Relaxed crystal structures

BaHf3V8O24 (P-1), relaxed in HSE06:
{"group": "P-1", "cell": {"a": 5.507, "b": 10.027, "c": 10.005, "alpha": 90.4, "beta": 110.07, "gamma": 83.42}, "sites": [["Ba", "1a", 0, 0, 0], ["Hf", "1g", 0, 0.5, 0.5], ["Hf", "2i", -0.0063, 0.2546, 0.7306], ["V", "2i", 0.5383, 0.7601, 0.9079], ["V", "2i", 0.5009, 0.0299, 0.6466], ["V", "2i", 0.4779, 0.2784, 0.3912], ["V", "2i", 0.4919, 0.5332, 0.1499], ["O", "2i", 0.2542, 0.817, 0.9024], ["O", "2i", 0.2294, 0.1117, 0.66], ["O", "2i", 0.2232, 0.3627, 0.4181], ["O", "2i", 0.237, 0.6222, 0.1728], ["O", "2i", 0.4585, 0.6341, 0.7551], ["O", "2i", 0.4562, 0.8898, 0.5157], ["O", "2i", 0.3922, 0.1436, 0.2278], ["O", "2i", 0.3879, 0.4094, -0.0015], ["O", "2i", 0.7552, 0.8138, 0.0648], ["O", "2i", 0.7838, 0.11, 0.7481], ["O", "2i", 0.782, 0.3419, 0.5236], ["O", "2i", 0.7966, 0.5837, 0.2942]]}

KHf3V8O24 (P1), relaxed in HSE06:
{"group": "P1", "cell": {"a": 5.471, "b": 9.986, "c": 9.987, "alpha": 89.79, "beta": 109.51, "gamma": 83.1}, "sites": [["K", "1a", 0.0097, 0, 0.0059], ["Hf", "1a", -0.002, 0.5016, 0.4951], ["Hf", "1a", 1.0081, 0.2609, 0.7383], ["Hf", "1a", 0.0048, 0.7497, 0.2638], ["V", "1a", 0.5362, 0.7642, 0.9102], ["V", "1a", 0.463, 0.2366, 0.0918], ["V", "1a", 0.5218, 0.0261, 0.6551], ["V", "1a", 0.4991, 0.9708, 0.3528], ["V", "1a", 0.4881, 0.2768, 0.3932], ["V", "1a", 0.515, 0.7216, 0.6063], ["V", "1a", 0.4939, 0.5318, 0.1499], ["V", "1a", 0.5087, 0.4692, 0.8514], ["O", "1a", 0.2531, 0.8197, 0.9059], ["O", "1a", 0.7425, 0.1788, 0.0924], ["O", "1a", 0.2525, 0.1087, 0.6688], ["O", "1a", 0.7759, 0.8899, 0.3427], ["O", "1a", 0.2321, 0.3635, 0.4197], ["O", "1a", 0.7729, 0.6353, 0.581], ["O", "1a", 0.2342, 0.6189, 0.1717], ["O", "1a", 0.7635, 0.3773, 0.8252], ["O", "1a", 0.4516, 0.6373, 0.7555], ["O", "1a", 0.5548, 0.3634, 0.2459], ["O", "1a", 0.4496, 0.8932, 0.5165], ["O", "1a", 0.5438, 0.1069, 0.4902], ["O", "1a", 0.4025, 0.145, 0.2362], ["O", "1a", 0.5985, 0.8604, 0.764], ["O", "1a", 0.3882, 0.4098, 0.9983], ["O", "1a", 0.6148, 0.5914, 0.0015], ["O", "1a", 0.7509, 0.817, 0.063], ["O", "1a", 0.2416, 0.1859, 0.9362], ["O", "1a", 0.7763, 0.1045, 0.7472], ["O", "1a", 0.2261, 0.8871, 0.2535], ["O", "1a", 0.7935, 0.3366, 0.5264], ["O", "1a", 0.2161, 0.6582, 0.4749], ["O", "1a", 0.7954, 0.5845, 0.294], ["O", "1a", 0.2055, 0.4152, 0.7083]]}

RaHf3V8O24 (P-1), relaxed in HSE06:
{"group": "P-1", "cell": {"a": 5.507, "b": 10.065, "c": 10.038, "alpha": 90.49, "beta": 110.24, "gamma": 83.38}, "sites": [["Ra", "1a", 0, 0, 0], ["Hf", "1g", 0, 0.5, 0.5], ["Hf", "2i", 0.9961, 0.2554, 0.7295], ["V", "2i", 0.5378, 0.7568, 0.9077], ["V", "2i", 0.5011, 0.0299, 0.6456], ["V", "2i", 0.4762, 0.2788, 0.3903], ["V", "2i", 0.4897, 0.5347, 0.1492], ["O", "2i", 0.2495, 0.8083, 0.8987], ["O", "2i", 0.23, 0.1115, 0.6595], ["O", "2i", 0.2229, 0.3632, 0.4183], ["O", "2i", 0.2365, 0.6256, 0.172], ["O", "2i", 0.4672, 0.6308, 0.756], ["O", "2i", 0.4647, 0.889, 0.5177], ["O", "2i", 0.3954, 0.1446, 0.227], ["O", "2i", 0.3827, 0.412, 0.9979], ["O", "2i", 0.747, 0.8121, 0.0664], ["O", "2i", 0.7845, 0.1109, 0.7432], ["O", "2i", 0.7825, 0.3414, 0.5225], ["O", "2i", 0.7963, 0.5833, 0.2947]]}

RaHf3V8O24 (P-1), relaxed in r2SCAN+U:
{"group": "P-1", "cell": {"a": 5.416, "b": 10.083, "c": 10.069, "alpha": 90.39, "beta": 111.29, "gamma": 83.68}, "sites": [["Ra", "1a", 0, 0, 0], ["Hf", "1g", 0, 0.5, 0.5], ["Hf", "2i", 1.0005, 0.2556, 0.7309], ["V", "2i", 0.5198, 0.7592, 0.9061], ["V", "2i", 0.4881, 0.031, 0.6434], ["V", "2i", 0.4663, 0.2788, 0.3875], ["V", "2i", 0.476, 0.5349, 0.1459], ["O", "2i", 0.2139, 0.8021, 0.8861], ["O", "2i", 0.1986, 0.108, 0.6471], ["O", "2i", 0.1991, 0.3616, 0.4086], ["O", "2i", 0.2069, 0.6226, 0.1614], ["O", "2i", 0.47, 0.6301, 0.7563], ["O", "2i", 0.471, 0.8882, 0.5184], ["O", "2i", 0.4064, 0.1403, 0.2254], ["O", "2i", 0.3845, 0.4087, 0.995], ["O", "2i", 0.7184, 0.8216, 0.0696], ["O", "2i", 0.7678, 0.1197, 0.7458], ["O", "2i", 0.772, 0.3457, 0.5248], ["O", "2i", 0.7809, 0.5888, 0.2969]]}

TlHf3V8O24 (P1), relaxed in HSE06:
{"group": "P1", "cell": {"a": 5.451, "b": 10.032, "c": 10.02, "alpha": 89.61, "beta": 109.65, "gamma": 83.18}, "sites": [["Tl", "1a", 0.0132, 0.9991, 0.0083], ["Hf", "1a", 0.9983, 0.5012, 0.496], ["Hf", "1a", 0.0102, 0.2601, 0.7376], ["Hf", "1a", 0.0026, 0.7487, 0.2653], ["V", "1a", 0.5353, 0.76, 0.9096], ["V", "1a", 0.4686, 0.2416, 0.0929], ["V", "1a", 0.5165, 0.0256, 0.6527], ["V", "1a", 0.501, 0.972, 0.3531], ["V", "1a", 0.4858, 0.2776, 0.3925], ["V", "1a", 0.5173, 0.7215, 0.6069], ["V", "1a", 0.492, 0.5345, 0.149], ["V", "1a", 0.5125, 0.467, 0.8526], ["O", "1a", 0.2451, 0.8064, 0.9018], ["O", "1a", 0.7566, 0.192, 0.0987], ["O", "1a", 0.2443, 0.1073, 0.6648], ["O", "1a", 0.7792, 0.891, 0.3445], ["O", "1a", 0.2293, 0.3635, 0.4193], ["O", "1a", 0.7757, 0.636, 0.5813], ["O", "1a", 0.2335, 0.6232, 0.1707], ["O", "1a", 0.7657, 0.3732, 0.8267], ["O", "1a", 0.4616, 0.6333, 0.7562], ["O", "1a", 0.5469, 0.3681, 0.2458], ["O", "1a", 0.4548, 0.8925, 0.5165], ["O", "1a", 0.5364, 0.1077, 0.4875], ["O", "1a", 0.4087, 0.1463, 0.2351], ["O", "1a", 0.5913, 0.8599, 0.7636], ["O", "1a", 0.3814, 0.4137, 0.998], ["O", "1a", 0.6248, 0.588, 0.0022], ["O", "1a", 0.739, 0.8153, 0.0658], ["O", "1a", 0.2585, 0.1876, 0.9342], ["O", "1a", 0.77, 0.1053, 0.7429], ["O", "1a", 0.2265, 0.8867, 0.2558], ["O", "1a", 0.792, 0.337, 0.5261], ["O", "1a", 0.2173, 0.6579, 0.4759], ["O", "1a", 0.7954, 0.5851, 0.2949], ["O", "1a", 0.2065, 0.4145, 0.708]]}

BaHf3TiV7O24 (P1), relaxed in HSE06:
{"group": "P1", "cell": {"a": 5.524, "b": 10.043, "c": 10.028, "alpha": 90.27, "beta": 109.95, "gamma": 83.12}, "sites": [["Ba", "1a", -0.0028, -0.0008, -0.0007], ["Hf", "1a", 0.0045, 0.5011, 0.504], ["Hf", "1a", 0.9938, 0.2535, 0.73], ["Hf", "1a", 0.0144, 0.7447, 0.2688], ["V", "1a", 0.5391, 0.761, 0.907], ["V", "1a", 0.4571, 0.2394, 0.0905], ["V", "1a", 0.5035, 0.0298, 0.6461], ["V", "1a", 0.4956, 0.9714, 0.3522], ["V", "1a", 0.4792, 0.2785, 0.3924], ["V", "1a", 0.5207, 0.7222, 0.6088], ["Ti", "1a", 0.5032, 0.5326, 0.1542], ["V", "1a", 0.5079, 0.4667, 0.8497], ["O", "1a", 0.2561, 0.8196, 0.9013], ["O", "1a", 0.7399, 0.1791, 0.0976], ["O", "1a", 0.2338, 0.1124, 0.661], ["O", "1a", 0.7612, 0.8885, 0.3357], ["O", "1a", 0.2278, 0.3647, 0.4211], ["O", "1a", 0.7756, 0.6369, 0.5827], ["O", "1a", 0.2331, 0.6243, 0.1764], ["O", "1a", 0.7618, 0.3777, 0.826], ["O", "1a", 0.4567, 0.6348, 0.7549], ["O", "1a", 0.5429, 0.3649, 0.2462], ["O", "1a", 0.4562, 0.8903, 0.5157], ["O", "1a", 0.5467, 0.1101, 0.4845], ["O", "1a", 0.3862, 0.1467, 0.2284], ["O", "1a", 0.6095, 0.8562, 0.7715], ["O", "1a", 0.3915, 0.4064, 0.9974], ["O", "1a", 0.6086, 0.5907, 0], ["O", "1a", 0.7546, 0.8121, 0.0635], ["O", "1a", 0.2413, 0.1846, 0.9356], ["O", "1a", 0.7854, 0.1097, 0.7472], ["O", "1a", 0.2092, 0.8942, 0.2524], ["O", "1a", 0.7852, 0.3418, 0.5239], ["O", "1a", 0.2174, 0.6595, 0.4779], ["O", "1a", 0.797, 0.5849, 0.297], ["O", "1a", 0.2037, 0.4164, 0.707]]}

BaHf3V8O24 (P-1), relaxed in HSE06:
{"group": "P-1", "cell": {"a": 7.464, "b": 13.882, "c": 8.148, "alpha": 116.94, "beta": 113.46, "gamma": 44.84}, "sites": [["Ba", "1a", 0, 0, 0], ["Hf", "1c", 0, 0.5, 0], ["Hf", "2i", -0.0215, 0.2674, -0.0204], ["V", "2i", 0.564, 0.7042, 0.6521], ["V", "2i", 0.5327, 0.9782, 0.7261], ["V", "2i", 0.5086, 0.2282, 0.6916], ["V", "2i", 0.4809, 0.4969, 0.677], ["O", "2i", 0.2994, 0.8248, 0.737], ["O", "2i", 0.236, 0.1163, 0.7803], ["O", "2i", 0.2584, 0.3394, 0.8071], ["O", "2i", 0.233, 0.6316, 0.7995], ["O", "2i", 0.5077, 0.6558, 0.3864], ["O", "2i", 0.367, 0.9605, 0.3216], ["O", "2i", 0.4269, 0.1753, 0.4242], ["O", "2i", 0.3713, 0.4688, 0.4114], ["O", "2i", 0.8357, 0.6485, 0.8611], ["O", "2i", 0.7372, 0.9144, 0.9094], ["O", "2i", 0.7908, 0.1936, 0.8444], ["O", "2i", 0.7827, 0.4304, 0.8684]]}

BaHf3V8O24 (P-1), relaxed in HSE06:
{"group": "P-1", "cell": {"a": 5.508, "b": 9.625, "c": 10.03, "alpha": 86.67, "beta": 83.42, "gamma": 77.52}, "sites": [["Ba", "1a", 0, 0, 0], ["Hf", "1h", 0.5, 0.5, 0.5], ["Hf", "2i", 0.2632, 0.7305, 0.2546], ["V", "2i", 0.0869, 0.3913, 0.2783], ["V", "2i", 0.1457, 0.3533, 0.9701], ["V", "2i", 0.3423, 0.1499, 0.5331], ["V", "2i", 0.3693, 0.092, 0.24], ["O", "2i", 0.0356, 0.7482, 0.11], ["O", "2i", 0.0595, 0.4843, 0.1101], ["O", "2i", 0.0647, 0.173, 0.6224], ["O", "2i", 0.1643, 0.2278, 0.1436], ["O", "2i", 0.1946, 0.5817, 0.6372], ["O", "2i", 0.2588, 0.5236, 0.3417], ["O", "2i", 0.2964, 0.2448, 0.3658], ["O", "2i", 0.309, 0.9353, 0.1864], ["O", "2i", 0.3521, 0.9028, 0.8168], ["O", "2i", 0.3893, 0.9986, 0.4094], ["O", "2i", 0.4305, 0.3398, 0.8882], ["O", "2i", 0.4972, 0.7059, 0.4164]]}

BaHf3V8O24 (P-1), relaxed in HSE06:
{"group": "P-1", "cell": {"a": 5.464, "b": 14.16, "c": 7.088, "alpha": 88.95, "beta": 98.57, "gamma": 72.04}, "sites": [["Ba", "1a", 0, 0, 0], ["Hf", "1c", 0, 0.5, 0], ["Hf", "2i", 0.9827, 0.2639, 1.0093], ["V", "2i", 0.5232, 0.9263, 0.6586], ["V", "2i", 0.4882, 0.1964, 0.6952], ["V", "2i", 0.4946, 0.4409, 0.6775], ["V", "2i", 0.5085, 0.6825, 0.6645], ["O", "2i", 0.2432, 0.9488, 0.7167], ["O", "2i", 0.2216, 0.2302, 0.7943], ["O", "2i", 0.2356, 0.4725, 0.7879], ["O", "2i", 0.2417, 0.7134, 0.7672], ["O", "2i", 0.4357, 0.9494, 0.3682], ["O", "2i", 0.4076, 0.2019, 0.4231], ["O", "2i", 0.3972, 0.4521, 0.3992], ["O", "2i", 0.4287, 0.6909, 0.3911], ["O", "2i", 0.753, 0.8758, 0.8589], ["O", "2i", 0.7699, 0.1826, 0.8849], ["O", "2i", 0.7898, 0.406, 0.8792], ["O", "2i", 0.7984, 0.6441, 0.8656]]}
